Relaxed structures from a DFT study of the gas-phase oxidative addition CoCp(CO) + Si2H6 → Co(SiH3)2Cp(CO)

They can include metastable forms and fragments. Learned potentials proposed many of the starting structures.

A free molecule (6 C, 1 Co, 11 H, 1 O and 2 Si atoms, singlet), relaxed in ωB97X-D3(BJ):
21
pbc="F F F"
Co -0.132 0.262 0.271
C 1.852 0.002 -0.219
H 2.431 -0.914 -0.114
C 1.737 1.04 0.747
H 2.188 1.046 1.738
C 0.905 2.063 0.19
H 0.603 2.981 0.694
C 0.514 1.668 -1.117
H -0.134 2.224 -1.793
C 1.08 0.378 -1.367
H 0.969 -0.208 -2.279
C -1.297 0.552 1.514
O -2.066 0.739 2.341
Si -1.794 -0.556 -0.984
H -1.497 -1.885 -1.597
H -2.051 0.37 -2.127
H -3.09 -0.709 -0.267
Si -0.086 -1.866 0.95
H 0.57 -2.766 -0.039
H -1.419 -2.462 1.253
H 0.713 -1.96 2.209

An intermediate (6 C, 1 Co, 11 H, 1 O and 2 Si atoms, triplet), relaxed in ωB97X-D3(BJ):
21
pbc="F F F"
Co 0.109 0.489 0.38
C 1.683 -0.971 -0.325
H 2.281 -0.788 -1.219
C 2.039 -0.617 0.999
H 2.957 -0.113 1.302
C 0.988 -1.045 1.867
H 0.959 -0.923 2.95
C -0.012 -1.658 1.073
H -0.941 -2.097 1.441
C 0.406 -1.611 -0.292
H -0.111 -2.061 -1.14
C 0.348 2.003 1.451
O 0.601 2.831 2.191
Si -2.299 0.447 -0.687
H -3.446 1.391 -0.683
H -1.756 0.487 0.731
H -2.769 -0.93 -0.968
Si -0.583 1.147 -2.074
H 0.605 1.451 -1.177
H -0.889 2.435 -2.75
H -0.168 0.132 -3.069
